Relaxed point defects in Zr3SnO8 (P-43m)

Each is one defect in a periodic cell, named by the atoms that it adds and removes. Nearby atoms may have rearranged, and its site needn't be the most stable one. Unless it was free, the lattice is the bulk crystal's, which may come from another functional.

One Zr vacancy (O64Sn8Zr23, net moment 2 μB), relaxed in r2SCAN:
95
Lattice="10.257 0 0 0 10.257 0 0 0 10.257" pbc="T T T"
Sn 0.109 0.037 0.037
Sn 5.042 5.099 0.031
Zr 2.583 7.716 0.016
Sn 5.205 0.13 0.13
Zr 2.511 2.6 0.065
O 8.812 4.29 0.839
O 1.469 1.055 1.055
O 6.685 1.12 1.12
O 6.249 6.279 1.073
O 4.047 9.067 1.09
O 3.97 3.942 1.187
O 1.098 6.345 1.154
O 1.471 3.826 1.303
O 3.942 1.416 1.417
O 8.741 6.881 1.399
O 6.551 3.673 1.457
O 3.65 6.564 1.47
O 1.493 8.782 1.471
O 6.608 8.754 1.527
O 9.212 9.56 1.459
O 9.43 2.14 2.14
Zr 7.657 5.284 2.371
Zr 2.511 5.064 2.529
Zr 2.511 0.064 2.6
Zr 5.222 2.564 2.565
Zr 0.047 7.693 2.565
Zr 5.063 7.693 2.565
Zr 7.657 10.102 2.759
O 9.43 2.989 2.989
O 6.608 6.632 3.602
O 6.551 1.456 3.673
O 3.942 3.713 3.713
O 9.212 5.826 3.671
O 1.493 6.604 3.658
O 8.741 8.505 3.731
O 3.65 8.822 3.66
O 1.471 1.303 3.826
O 3.97 1.187 3.943
O 6.685 4.009 4.009
O 4.047 6.319 4.04
O 1.098 9.041 3.976
O 1.469 4.074 4.074
O 6.249 9.107 4.056
O 8.812 0.839 4.291
Sn 5.205 4.999 4.999
Sn 5.042 0.03 5.099
Zr 2.511 2.529 5.065
Sn 0.109 5.092 5.092
Zr 2.583 7.669 5.113
Zr 7.613 7.646 5.197
Sn 0.064 10.205 5.181
Zr 7.657 2.371 5.284
O 9.212 3.67 5.827
O 6.207 6.226 6.226
O 6.249 1.073 6.279
O 1.098 1.153 6.345
O 4.047 4.039 6.32
O 1.113 6.288 6.288
O 9.137 9.038 6.348
O 4.016 9.108 6.278
O 8.816 6.446 6.447
O 3.65 1.47 6.564
O 6.608 3.602 6.632
O 1.493 3.658 6.605
O 3.574 6.646 6.646
O 1.494 8.802 6.584
O 6.617 8.72 6.666
O 8.741 1.398 6.881
Zr 7.613 5.196 7.646
Zr 2.583 0.016 7.717
Zr 0.047 2.564 7.693
Zr 5.063 2.564 7.693
Zr 2.583 5.113 7.67
Zr 0.018 7.693 7.693
Zr 5.028 7.693 7.693
Zr 7.613 10.19 7.741
O 8.741 3.731 8.505
O 6.617 6.666 8.721
O 3.574 8.74 8.74
O 1.493 1.471 8.782
O 6.608 1.527 8.754
O 3.65 3.659 8.823
O 1.494 6.584 8.802
O 8.816 8.94 8.94
O 1.098 3.975 9.041
O 9.137 6.348 9.039
O 4.047 1.09 9.067
O 6.249 4.056 9.108
O 4.016 6.277 9.109
O 1.113 9.098 9.099
O 6.207 9.16 9.161
O 9.212 1.459 9.56
Zr 7.657 2.758 10.103
Sn 0.064 5.181 10.205
Zr 7.613 7.74 10.19
